Relaxed surfaces of PdTi2O6 (P42/mnm)

Miller indices refer to the conventional cell with roughly a = 4.6 Å, c = 9.0 Å. A slab's termination, or an adsorbate's site, needn't be the most stable one. Unless it was free, the lattice is the bulk crystal's, which may come from another functional.

A (110) slab (36 O, 6 Pd and 12 Ti atoms), relaxed in r2SCAN:
54
Lattice="6.4832 0 0 0 9.01 0 0 0 23.7149" pbc="T T F"
O 0 0 7.365
O 0 3.007 7.393
O 0 6.003 7.393
Ti 0 1.472 8.447
O 2.01 1.601 8.428
O 4.474 1.601 8.428
O 2.01 7.409 8.428
O 4.474 7.409 8.428
Ti 0 7.538 8.447
Pd 3.242 0 8.529
O 2.019 4.505 8.504
O 4.464 4.505 8.504
Pd 0 4.505 8.623
Ti 3.242 2.993 8.769
Ti 3.242 6.017 8.769
O 0 0 9.855
O 0 2.952 9.91
O 0 6.058 9.91
O 3.242 0 10.604
O 3.242 2.979 10.604
O 3.242 6.031 10.604
Pd 0 0 11.857
Ti 3.242 1.427 11.857
O 1.298 1.521 11.857
O 5.185 1.521 11.857
Ti 0 2.978 11.857
O 1.259 4.505 11.857
Pd 3.242 4.505 11.857
O 5.224 4.505 11.857
Ti 0 6.032 11.857
O 1.298 7.489 11.857
O 5.185 7.489 11.857
Ti 3.242 7.583 11.857
O 3.242 0 13.111
O 3.242 2.979 13.111
O 3.242 6.031 13.111
O 0 2.952 13.805
O 0 6.058 13.805
O 0 0 13.86
Ti 3.242 2.993 14.946
Ti 3.242 6.017 14.946
Pd 0 4.505 15.092
Pd 3.242 0 15.186
O 2.019 4.505 15.211
O 4.464 4.505 15.211
Ti 0 1.472 15.268
O 2.01 1.601 15.287
O 4.474 1.601 15.287
O 2.01 7.409 15.287
O 4.474 7.409 15.287
Ti 0 7.538 15.268
O 0 0 16.35
O 0 3.007 16.322
O 0 6.003 16.322

A (110) slab with H added as an adsorbate (1 H, 36 O, 6 Pd and 12 Ti atoms), relaxed in r2SCAN with the first 33 atoms held:
55
Lattice="6.4832 0 0 0 9.01 0 0 0 23.7149" pbc="T T F"
O 0 0 6.115
O 0 3.007 6.143
O 0 6.003 6.143
Ti 0 1.472 7.197
O 2.01 1.601 7.178
O 4.474 1.601 7.178
O 2.01 7.409 7.178
O 4.474 7.409 7.178
Ti 0 7.538 7.197
Pd 3.242 0 7.279
O 2.019 4.505 7.254
O 4.464 4.505 7.254
Pd 0 4.505 7.373
Ti 3.242 2.993 7.519
Ti 3.242 6.017 7.519
O 0 0 8.605
O 0 2.952 8.66
O 0 6.058 8.66
O 3.242 0 9.354
O 3.242 2.979 9.354
O 3.242 6.031 9.354
Pd 0 0 10.607
Ti 3.242 1.427 10.607
O 1.298 1.521 10.607
O 5.185 1.521 10.607
Ti 0 2.978 10.607
O 1.259 4.505 10.607
Pd 3.242 4.505 10.607
O 5.224 4.505 10.607
Ti 0 6.032 10.607
O 1.298 7.489 10.607
O 5.185 7.489 10.607
Ti 3.242 7.583 10.607
O 3.243 0 11.841
O 3.25 2.981 11.867
O 3.245 6.029 11.86
O 6.468 0.001 12.61
O 6.472 2.956 12.6
O 6.48 6.067 12.586
Ti 3.251 2.989 13.7
Ti 3.208 6.035 13.687
Pd 6.478 4.506 13.873
Ti 6.467 7.662 13.895
Pd 3.238 0.006 13.978
O 2.012 1.611 14.047
O 2.017 4.508 13.975
O 4.458 4.523 14.024
O 1.98 7.415 14.005
Ti 0.002 1.578 14.095
O 4.469 1.602 14.067
O 4.479 7.396 14.066
O 0 0.01 15.094
O 6.475 3.027 15.163
O 0.057 6.001 15.205
H 5.815 5.856 15.824

A (110) slab with H added as an adsorbate (1 H, 36 O, 6 Pd and 12 Ti atoms), relaxed in r2SCAN with the first 33 atoms held:
55
Lattice="6.4832 0 0 0 9.01 0 0 0 23.7149" pbc="T T F"
O 0 0 6.115
O 0 3.007 6.143
O 0 6.003 6.143
Ti 0 1.472 7.197
O 2.01 1.601 7.178
O 4.474 1.601 7.178
O 2.01 7.409 7.178
O 4.474 7.409 7.178
Ti 0 7.538 7.197
Pd 3.242 0 7.279
O 2.019 4.505 7.254
O 4.464 4.505 7.254
Pd 0 4.505 7.373
Ti 3.242 2.993 7.519
Ti 3.242 6.017 7.519
O 0 0 8.605
O 0 2.952 8.66
O 0 6.058 8.66
O 3.242 0 9.354
O 3.242 2.979 9.354
O 3.242 6.031 9.354
Pd 0 0 10.607
Ti 3.242 1.427 10.607
O 1.298 1.521 10.607
O 5.185 1.521 10.607
Ti 0 2.978 10.607
O 1.259 4.505 10.607
Pd 3.242 4.505 10.607
O 5.224 4.505 10.607
Ti 0 6.032 10.607
O 1.298 7.489 10.607
O 5.185 7.489 10.607
Ti 3.242 7.583 10.607
O 3.242 0.001 11.842
O 3.242 2.981 11.864
O 3.242 6.029 11.859
O 0 0.003 12.616
O 0 2.951 12.602
O 0 6.069 12.589
Ti 3.242 2.993 13.696
Ti 3.242 6.038 13.687
Pd 0 4.497 13.869
Ti 0 7.661 13.892
Pd 3.242 0.014 13.961
O 2.021 4.513 13.99
O 4.462 4.513 13.99
O 1.998 7.421 14.013
O 4.485 7.421 14.013
Ti 0 1.576 14.101
O 2.01 1.611 14.058
O 4.473 1.611 14.058
O 0 0.007 15.099
O 0 3.03 15.172
O 0 6.008 15.162
H 0 5.709 16.074

A (110) slab (36 O, 6 Pd and 12 Ti atoms), relaxed in HSE06+D4 with the first 33 atoms held:
54
Lattice="6.4832 0 0 0 9.01 0 0 0 23.7149" pbc="T T F"
O 0 0 6.115
O 0 3.007 6.143
O 0 6.003 6.143
Ti 0 1.472 7.197
O 2.01 1.601 7.178
O 4.474 1.601 7.178
O 2.01 7.409 7.178
O 4.474 7.409 7.178
Ti 0 7.538 7.197
Pd 3.242 0 7.279
O 2.019 4.505 7.254
O 4.464 4.505 7.254
Pd 0 4.505 7.373
Ti 3.242 2.993 7.519
Ti 3.242 6.017 7.519
O 0 0 8.605
O 0 2.952 8.66
O 0 6.058 8.66
O 3.242 0 9.354
O 3.242 2.979 9.354
O 3.242 6.031 9.354
Pd 0 0 10.607
Ti 3.242 1.427 10.607
O 1.298 1.521 10.607
O 5.185 1.521 10.607
Ti 0 2.978 10.607
O 1.259 4.505 10.607
Pd 3.242 4.505 10.607
O 5.224 4.505 10.607
Ti 0 6.032 10.607
O 1.298 7.489 10.607
O 5.185 7.489 10.607
Ti 3.242 7.583 10.607
O 3.242 2.983 11.829
O 3.242 6.027 11.829
O 3.242 0 11.902
O 0 2.938 12.515
O 0 6.072 12.515
O 0 0 12.567
Ti 3.242 3.008 13.648
Ti 3.242 6.002 13.648
Pd 3.242 0 13.821
Pd 0 4.505 13.78
O 2.037 1.573 13.949
O 4.446 1.573 13.949
O 2.018 4.505 13.892
O 4.465 4.505 13.892
O 2.037 7.437 13.949
O 4.446 7.437 13.949
Ti 0 1.486 13.965
Ti 0 7.524 13.965
O 0 0 15.02
O 0 2.985 14.989
O 0 6.025 14.989

A (110) slab with H added as an adsorbate (1 H, 36 O, 6 Pd and 12 Ti atoms), relaxed in HSE06+D4 with the first 33 atoms held:
55
Lattice="6.4832 0 0 0 9.01 0 0 0 23.7149" pbc="T T F"
O 0 0 6.115
O 0 3.007 6.143
O 0 6.003 6.143
Ti 0 1.472 7.197
O 2.01 1.601 7.178
O 4.474 1.601 7.178
O 2.01 7.409 7.178
O 4.474 7.409 7.178
Ti 0 7.538 7.197
Pd 3.242 0 7.279
O 2.019 4.505 7.254
O 4.464 4.505 7.254
Pd 0 4.505 7.373
Ti 3.242 2.993 7.519
Ti 3.242 6.017 7.519
O 0 0 8.605
O 0 2.952 8.66
O 0 6.058 8.66
O 3.242 0 9.354
O 3.242 2.979 9.354
O 3.242 6.031 9.354
Pd 0 0 10.607
Ti 3.242 1.427 10.607
O 1.298 1.521 10.607
O 5.185 1.521 10.607
Ti 0 2.978 10.607
O 1.259 4.505 10.607
Pd 3.242 4.505 10.607
O 5.224 4.505 10.607
Ti 0 6.032 10.607
O 1.298 7.489 10.607
O 5.185 7.489 10.607
Ti 3.242 7.583 10.607
O 3.244 0 11.834
O 3.249 2.986 11.844
O 3.244 6.025 11.837
O 6.473 2.961 12.586
O 6.482 6.066 12.572
O 6.471 9.009 12.583
Ti 3.21 6.031 13.646
Ti 3.249 2.991 13.66
Pd 6.479 4.503 13.833
Ti 6.469 7.664 13.843
Pd 3.24 0.007 13.903
O 2.016 4.508 13.924
O 1.999 7.43 13.945
Ti 0.002 1.579 14.049
O 2.025 1.599 13.984
O 4.457 1.592 13.997
O 4.461 4.521 13.968
O 4.467 7.412 13.994
O 6.481 0.004 15.033
O 6.476 3.013 15.099
O 0.058 5.999 15.135
H 5.876 5.85 15.811

A (110) slab with H added as an adsorbate (1 H, 36 O, 6 Pd and 12 Ti atoms), relaxed in HSE06+D4 with the first 33 atoms held:
55
Lattice="6.4832 0 0 0 9.01 0 0 0 23.7149" pbc="T T F"
O 0 0 6.115
O 0 3.007 6.143
O 0 6.003 6.143
Ti 0 1.472 7.197
O 2.01 1.601 7.178
O 4.474 1.601 7.178
O 2.01 7.409 7.178
O 4.474 7.409 7.178
Ti 0 7.538 7.197
Pd 3.242 0 7.279
O 2.019 4.505 7.254
O 4.464 4.505 7.254
Pd 0 4.505 7.373
Ti 3.242 2.993 7.519
Ti 3.242 6.017 7.519
O 0 0 8.605
O 0 2.952 8.66
O 0 6.058 8.66
O 3.242 0 9.354
O 3.242 2.979 9.354
O 3.242 6.031 9.354
Pd 0 0 10.607
Ti 3.242 1.427 10.607
O 1.298 1.521 10.607
O 5.185 1.521 10.607
Ti 0 2.978 10.607
O 1.259 4.505 10.607
Pd 3.242 4.505 10.607
O 5.224 4.505 10.607
Ti 0 6.032 10.607
O 1.298 7.489 10.607
O 5.185 7.489 10.607
Ti 3.242 7.583 10.607
O 3.242 0.002 11.835
O 3.242 2.985 11.841
O 3.242 6.025 11.837
O 0 0.001 12.588
O 0 2.959 12.589
O 0 6.065 12.576
Ti 3.242 6.036 13.646
Ti 3.242 2.994 13.656
Pd 0 4.496 13.831
Ti 0 7.666 13.845
Pd 3.242 0.013 13.892
O 2.019 4.512 13.939
O 4.464 4.512 13.939
O 2.022 1.6 13.992
O 4.461 1.6 13.992
O 2.012 7.433 13.954
O 4.471 7.433 13.954
Ti 0 1.578 14.053
O 0 0.003 15.039
O 0 3.015 15.107
O 0 6.011 15.098
H 0 5.752 16.018
